Relaxed structures: R-3m Bi3Se4(0001) on Im-3m Ta(110)

6 cells of Bi3Se4(0001) on 13 of Ta(110), with [2-1-10] along [1-1-5]; the film is strained by +4.8% and −2.1% in the plane and −1.8% along its normal. The learned potential PET-MAD placed the film on the substrate, for up to three pairs of terminations. DFT then relaxed up to 6 Å on each side of the interface, with the rest of the substrate held and the rest of the film rigid, and the same atoms of each slab alone.

The interface (18 Bi, 24 Se and 65 Ta atoms), relaxed in r2SCAN+rVV10:
107
Lattice="-6.6563 -5.3791 0 8.5581 -8.0687 0 0 0 34.56" pbc="T T F"
Ta 0.951 -10.761 6.53
Ta 3.804 -10.761 6.53
Ta -2.852 -8.071 6.53
Ta 0.001 -8.071 6.53
Ta 2.853 -8.071 6.53
Ta 5.706 -8.071 6.53
Ta -3.803 -5.382 6.53
Ta -0.95 -5.382 6.53
Ta 1.902 -5.382 6.53
Ta 4.755 -5.382 6.53
Ta -1.901 -2.692 6.53
Ta 0.952 -2.692 6.53
Ta 0.001 -0.003 6.53
Ta 2.853 -12.104 8.735
Ta -0.951 -9.414 8.735
Ta 1.902 -9.414 8.735
Ta 4.755 -9.414 8.735
Ta -4.754 -6.725 8.735
Ta -1.901 -6.725 8.735
Ta 0.951 -6.725 8.735
Ta 3.804 -6.725 8.735
Ta 6.657 -6.725 8.735
Ta -2.852 -4.035 8.735
Ta 0 -4.035 8.735
Ta 2.853 -4.035 8.735
Ta -0.951 -1.346 8.735
Ta 0.951 -10.758 11.1
Ta 3.804 -10.758 11.1
Ta -2.853 -8.069 11.1
Ta 0 -8.069 11.1
Ta 2.853 -8.069 11.1
Ta 5.705 -8.069 11.1
Ta -3.804 -5.379 11.1
Ta -0.951 -5.379 11.1
Ta 1.902 -5.379 11.1
Ta 4.755 -5.379 11.1
Ta -1.902 -2.69 11.1
Ta 0.951 -2.69 11.1
Ta 0 0 11.1
Ta 2.864 -12.089 13.425
Ta -0.963 -9.407 13.429
Ta 1.903 -9.407 13.353
Ta 4.764 -9.399 13.396
Ta -4.752 -6.729 13.37
Ta -1.905 -6.74 13.417
Ta 0.945 -6.732 13.444
Ta 3.801 -6.706 13.389
Ta 6.647 -6.712 13.356
Ta -0.004 -4.058 13.4
Ta 2.84 -4.056 13.422
Ta -2.832 -4.016 13.374
Ta -0.938 -1.336 13.397
Ta 0.937 -10.752 15.679
Ta 2.881 -8.075 15.668
Ta 5.702 -7.997 15.667
Ta -3.767 -5.368 15.658
Ta 0.938 -2.762 15.71
Ta -1.826 -2.642 15.733
Ta 1.942 -13.411 15.781
Ta 3.842 -10.728 15.767
Ta -0.029 -8.094 15.826
Ta -2.896 -8.029 15.769
Ta -0.986 -5.394 15.794
Ta 1.855 -5.42 15.826
Ta 4.708 -5.367 15.751
Se -4.83 -6.667 17.579
Se -2.982 -3.933 17.62
Se 2.328 -11.596 17.655
Se -0.44 -9.997 17.734
Se 7.054 -8.996 17.671
Se 1.61 -7.239 17.779
Bi 4.171 -8.676 18.192
Bi 3.211 -4.309 18.233
Bi -1.498 -7.03 18.311
Bi 0.063 -4.12 18.252
Bi 1.654 -13.113 20.127
Bi 5.562 -6.642 20.59
Se 6.135 -9.437 21.103
Se 3.035 -11.012 21.665
Se -0.886 -9.154 21.674
Se 2.38 -6.489 21.704
Se -1.521 -4.742 21.73
Se 1.783 -1.992 21.684
Bi 0.582 -11.272 23.176
Bi 3.91 -8.583 23.176
Bi -0.052 -6.79 23.176
Bi -4.014 -4.997 23.176
Bi 3.276 -4.1 23.176
Bi -0.686 -2.307 23.176
Se 1.414 -8.878 24.775
Se -2.548 -7.085 24.775
Se 4.742 -6.188 24.775
Se -6.51 -5.292 24.775
Se 0.78 -4.395 24.775
Se -3.182 -2.602 24.775
Bi 2.869 -10.957 26.735
Bi -1.093 -9.164 26.735
Bi 6.197 -8.267 26.735
Bi 2.235 -6.474 26.735
Bi -1.727 -4.681 26.735
Bi 1.601 -1.992 26.735
Se 0.404 -11.262 28.089
Se 3.732 -8.572 28.089
Se -0.23 -6.779 28.089
Se -4.192 -4.986 28.089
Se 3.099 -4.09 28.089
Se -0.863 -2.296 28.089

The strained slab of R-3m Bi3Se4(0001) alone (18 Bi and 24 Se atoms), relaxed in r2SCAN+rVV10:
42
Lattice="-6.6563 -5.3791 0 8.5581 -8.0687 0 0 0 23.04" pbc="T T F"
Se 0.735 -11.343 6.641
Se 4.063 -8.654 6.641
Se 0.101 -6.861 6.641
Se -3.861 -5.068 6.641
Se 3.429 -4.171 6.641
Se -0.533 -2.378 6.641
Bi 1.616 -8.941 7.98
Bi -2.346 -7.149 7.979
Bi 4.944 -6.253 7.98
Bi -6.309 -5.356 7.979
Bi 0.981 -4.46 7.979
Bi -2.98 -2.666 7.979
Se 3.046 -11.028 9.93
Se -0.916 -9.235 9.93
Se 6.374 -8.338 9.93
Se 2.412 -6.545 9.93
Se -1.55 -4.752 9.93
Se 1.778 -2.063 9.93
Bi 0.58 -11.307 11.516
Bi 3.908 -8.617 11.516
Bi -0.054 -6.824 11.516
Bi -4.016 -5.031 11.516
Bi 3.274 -4.135 11.516
Bi -0.688 -2.342 11.516
Se 1.412 -8.913 13.115
Se -2.55 -7.12 13.115
Se 4.74 -6.223 13.115
Se -6.513 -5.327 13.115
Se 0.778 -4.43 13.115
Se -3.184 -2.637 13.115
Bi 2.867 -10.992 15.075
Bi -1.095 -9.198 15.075
Bi 6.195 -8.302 15.075
Bi 2.233 -6.509 15.075
Bi -1.729 -4.716 15.075
Bi 1.599 -2.026 15.075
Se 0.402 -11.296 16.429
Se 3.73 -8.607 16.429
Se -0.232 -6.814 16.429
Se -4.194 -5.021 16.429
Se 3.096 -4.124 16.429
Se -0.866 -2.331 16.429
